Relaxed structures from a DFT study of interstitial Cl in amorphous InGaZnO4

They can include metastable forms and reference structures, such as a clean host or a free molecule. Learned potentials proposed many of the starting structures, and made any amorphous part.

A periodic cell (ClGa24In24O96Zn24, charge -1), relaxed in r2SCAN:
169
Lattice="12.9211 0 0 0 12.9211 0 0 0 12.9211" pbc="T T T"
Zn 11.999 5.243 0.017
O 3.558 12.343 0.093
Ga 8.924 6.803 0.152
O 8.383 3.776 0.276
O 2.863 6.769 0.384
Ga 10.036 0.129 0.475
In 3.73 4.739 0.467
O 5.925 7.977 0.519
Ga 4.078 8.228 0.765
O 1.261 11.132 0.904
O 6.418 1.654 1.107
O 5.819 4.986 1.082
O 11.409 9.704 1.081
Cl 6.449 11.469 1.192
O 3.482 2.475 1.322
O 9.626 1.648 1.426
O 0.518 2.585 1.443
O 0.034 5.907 1.523
In 12.139 7.833 1.459
Ga 12.493 11.078 1.528
Ga 7.964 2.497 1.579
In 7.569 9.288 1.612
O 11.471 12.638 1.581
O 3.951 9.738 1.798
O 8.139 6.613 1.852
In 11.45 2.71 2.011
Ga 6.173 6.605 2.039
In 2.966 11.515 2.046
Ga 2.001 3.17 2.297
Zn 1.751 6.558 2.288
Zn 4.906 1.486 2.354
O 2.817 4.838 2.366
O 4.305 7.158 2.493
O 0.969 8.458 2.588
O 10.824 4.478 2.817
Zn 9.424 5.734 3.044
O 3.767 0.101 3.154
O 10.807 7.323 3.205
O 6.375 8.621 3.161
O 8.777 9.88 3.228
O 8.129 2.916 3.319
O 12.565 10.972 3.389
Zn 12.265 5.473 3.632
In 4.23 8.996 3.737
O 4.982 2.794 3.75
O 6.17 5.842 3.833
In 11.224 12.553 3.819
O 11.538 1.744 3.902
Zn 3.963 5.862 3.934
O 9.112 0.151 4.006
Ga 0.866 9.706 3.953
O 2.545 10.578 4.024
O 1.885 2.721 4.065
Ga 9.926 8.658 4.09
O 1.076 6.08 4.17
Zn 9.571 2.079 4.324
In 6.656 3.848 4.341
Ga 7.296 9.484 4.568
O 8.629 5.263 4.843
Ga 3.541 2.96 4.872
In 2.924 12.664 5.028
O 0.906 0.2 5.117
Ga 7.365 6.602 5.103
O 8.399 8.075 5.086
O 3.405 7.604 5.164
Ga 7.853 12.679 5.236
In 0.197 2.394 5.3
O 12.047 4.309 5.418
O 3.85 4.68 5.437
Ga 1.589 7.252 5.43
O 5.488 9.573 5.356
O 10.74 9.585 5.428
O 6.089 0.114 5.492
O 0.608 8.81 5.59
O 7.784 10.846 5.766
O 11.203 12.395 5.888
O 3.574 1.559 6.069
O 9.541 2.724 6.122
O 6.421 3.425 6.318
In 10.12 4.716 6.318
O 6.332 6.744 6.578
In 9.777 11.085 6.62
Ga 12.858 12.624 6.628
Zn 4.81 7.983 6.713
In 5.568 11.198 6.707
O 3.511 11.662 6.753
O 10.715 6.797 6.871
O 8.623 0.009 6.951
In 5.696 1.603 6.98
O 1.574 3.583 6.967
Zn 0.062 4.944 7.002
In 11.838 8.605 6.951
O 1.259 6.467 7.121
O 0.009 1.46 7.215
In 3.02 5.1 7.261
Zn 6.639 5.027 7.378
Ga 9.056 1.709 7.522
O 0.381 11.145 7.585
Zn 2.348 1.963 7.728
Zn 2.218 10.813 7.824
O 8.643 5.147 7.915
O 3.801 6.885 8.016
O 5.325 9.578 8.09
O 11.572 4.317 8.212
Ga 9.371 6.852 8.182
O 10.706 10.116 8.155
O 8.505 8.412 8.326
O 5.804 12.621 8.261
O 7.502 2.03 8.534
O 4.369 2.053 8.521
Zn 12.086 2.432 8.625
Zn 1.743 7.671 8.696
O 10.3 1.705 8.842
O 12.78 8.415 8.932
O 2.145 0.518 9.034
Zn 6.804 8.739 8.964
O 2.624 9.364 8.972
O 6.026 4.866 9.168
Zn 7.396 0.143 9.258
O 3.152 4.395 9.275
In 4.154 0.142 9.495
Zn 7.867 3.817 9.521
In 12.364 10.558 9.467
Zn 9.335 9.734 9.592
Ga 4.277 9.524 9.695
O 8.996 12.039 9.745
Ga 10.953 4.904 9.84
O 10.294 6.63 9.78
In 4.423 6.229 9.909
O 11.958 12.671 9.867
Ga 10.276 0.387 10.098
In 4.878 3.314 10.093
O 0.302 2.587 10.206
Ga 0.759 0.349 10.268
O 5.334 8.083 10.318
In 1.413 4.455 10.428
O 2.196 6.615 10.397
O 9.585 3.91 10.528
O 1.103 11.338 10.466
O 7.557 9.699 10.598
O 4.203 11.184 10.571
In 11.799 7.636 10.801
O 10.905 9.582 10.818
O 12.45 5.392 10.907
O 4.426 1.503 11.211
O 6.773 3.187 11.203
O 6.651 12.801 11.182
Zn 7.997 11.405 11.411
O 4.809 4.962 11.582
Zn 6.873 8.138 11.683
O 9.98 1.168 11.774
O 7.659 6.242 11.84
Ga 1.953 7.601 11.928
O 1.037 0.757 12.048
In 2.292 10.905 11.998
Zn 6.331 1.532 12.119
Ga 9.716 3.018 12.115
O 3.185 9.02 12.062
Zn 5.233 11.874 12.142
O 2.153 3.654 12.205
Zn 0.209 2.533 12.317
O 0.261 8.097 12.271
Ga 6.743 4.71 12.374
In 2.87 1.48 12.577
Zn 10.172 9.86 12.584
O 11.395 3.392 12.832
O 10.733 6.778 12.828
O 9.249 11.543 12.843
O 8.639 8.664 12.915

A periodic cell (ClGa24In24O96Zn24, charge -1), relaxed in HSE06:
169
Lattice="12.9211 0 0 0 12.9211 0 0 0 12.9211" pbc="T T T"
Zn 11.979 5.269 0.021
O 8.623 8.675 0.022
O 3.545 12.34 0.085
Ga 8.911 6.819 0.164
O 8.37 3.749 0.261
O 2.86 6.773 0.395
Ga 10.053 0.136 0.474
In 3.724 4.754 0.456
O 5.915 7.975 0.529
Ga 4.075 8.225 0.786
O 1.266 11.157 0.923
O 6.428 1.638 1.109
O 5.801 4.989 1.064
O 11.431 9.709 1.062
Cl 6.455 11.455 1.171
O 3.463 2.439 1.321
O 9.639 1.65 1.428
O 0.515 2.59 1.417
O 0.013 5.925 1.533
In 12.127 7.842 1.469
Ga 12.497 11.079 1.541
Ga 7.971 2.485 1.578
In 7.545 9.286 1.627
O 11.473 12.632 1.586
O 3.956 9.736 1.817
O 8.129 6.592 1.854
In 11.462 2.718 2.003
Ga 6.169 6.592 2.039
In 2.973 11.507 2.055
Ga 1.999 3.156 2.282
O 2.809 4.824 2.345
Zn 1.735 6.551 2.285
Zn 4.901 1.489 2.355
O 4.306 7.156 2.504
O 0.943 8.465 2.595
O 10.832 4.466 2.821
Zn 9.428 5.723 3.049
O 3.78 0.076 3.16
O 10.793 7.329 3.199
O 6.371 8.61 3.17
O 8.76 9.868 3.228
O 8.117 2.917 3.314
O 12.555 10.978 3.398
Zn 12.267 5.479 3.637
In 4.234 8.997 3.746
O 4.962 2.797 3.754
O 6.178 5.815 3.825
In 11.227 12.571 3.81
O 11.55 1.749 3.892
Zn 3.959 5.855 3.936
O 9.125 0.159 4.02
Ga 0.856 9.709 3.957
O 2.533 10.573 4.018
O 1.874 2.727 4.056
Ga 9.909 8.652 4.089
O 1.082 6.095 4.173
Zn 9.576 2.093 4.321
In 6.642 3.828 4.337
Ga 7.293 9.483 4.572
Ga 3.524 2.964 4.876
O 8.641 5.261 4.852
In 2.922 12.676 5.017
O 0.919 0.214 5.128
Ga 7.369 6.587 5.089
O 8.386 8.068 5.077
O 3.404 7.622 5.166
In 0.195 2.398 5.294
O 5.494 9.602 5.341
Ga 7.876 12.676 5.253
O 12.046 4.304 5.421
O 3.825 4.68 5.443
Ga 1.593 7.261 5.435
O 10.733 9.558 5.43
O 6.119 0.122 5.521
O 0.603 8.811 5.6
O 7.805 10.846 5.761
O 11.225 12.367 5.867
O 3.575 1.56 6.068
O 9.546 2.721 6.128
O 6.405 3.42 6.307
In 10.121 4.708 6.33
O 6.329 6.73 6.553
In 9.798 11.075 6.6
Ga 12.86 12.638 6.626
Zn 4.818 7.972 6.709
In 5.565 11.213 6.696
O 3.516 11.65 6.708
O 10.706 6.789 6.878
In 11.819 8.58 6.946
In 5.692 1.609 6.986
O 1.584 3.583 6.972
Zn 0.068 4.932 7.002
O 8.663 12.915 6.952
O 1.268 6.464 7.118
O 0.003 1.473 7.204
In 3.015 5.099 7.269
Zn 6.643 5.023 7.374
Ga 9.085 1.694 7.525
O 0.392 11.186 7.612
Zn 2.352 1.96 7.738
Zn 2.219 10.772 7.743
O 8.642 5.139 7.916
O 3.812 6.87 8.013
O 5.343 9.589 8.072
O 10.703 10.107 8.14
O 11.565 4.329 8.208
Ga 9.374 6.833 8.198
O 8.504 8.386 8.349
O 5.788 12.624 8.261
O 7.525 2.022 8.519
O 4.375 2.054 8.529
Zn 12.11 2.447 8.638
Zn 1.736 7.668 8.7
O 10.33 1.687 8.841
O 12.769 8.413 8.919
O 2.64 9.356 8.921
Zn 6.81 8.763 8.977
O 2.152 0.517 9.07
O 6.019 4.863 9.161
Zn 7.393 0.145 9.251
O 3.152 4.41 9.279
In 4.164 0.157 9.511
Zn 7.875 3.809 9.519
In 12.352 10.528 9.45
Zn 9.339 9.714 9.593
Ga 4.279 9.538 9.656
O 10.309 6.621 9.782
O 8.997 12.06 9.757
Ga 10.981 4.901 9.851
In 4.436 6.236 9.898
O 11.968 12.64 9.876
Ga 10.294 0.384 10.104
In 4.866 3.331 10.092
O 0.273 2.736 10.223
Ga 0.785 0.214 10.277
O 5.32 8.099 10.306
O 2.207 6.632 10.405
O 9.603 3.906 10.525
In 1.431 4.503 10.456
O 1.078 11.256 10.514
O 7.564 9.702 10.61
O 4.186 11.182 10.552
In 11.797 7.636 10.807
O 10.904 9.57 10.815
O 12.454 5.439 10.922
O 4.414 1.518 11.21
O 6.753 3.198 11.195
O 6.63 12.804 11.18
Zn 7.998 11.425 11.41
O 4.805 4.982 11.572
Zn 6.858 8.145 11.692
O 10.016 1.176 11.777
O 7.653 6.25 11.853
Ga 1.952 7.604 11.941
O 1.04 0.779 12.001
In 2.295 10.886 12.032
Zn 6.32 1.543 12.118
Ga 9.723 3.022 12.114
O 3.174 9.02 12.099
Zn 5.215 11.863 12.129
O 2.187 3.671 12.206
Zn 0.188 2.546 12.27
O 0.259 8.085 12.269
Ga 6.736 4.715 12.366
In 2.857 1.49 12.563
Zn 10.164 9.862 12.59
O 11.386 3.413 12.841
O 10.715 6.8 12.843
O 9.265 11.561 12.83
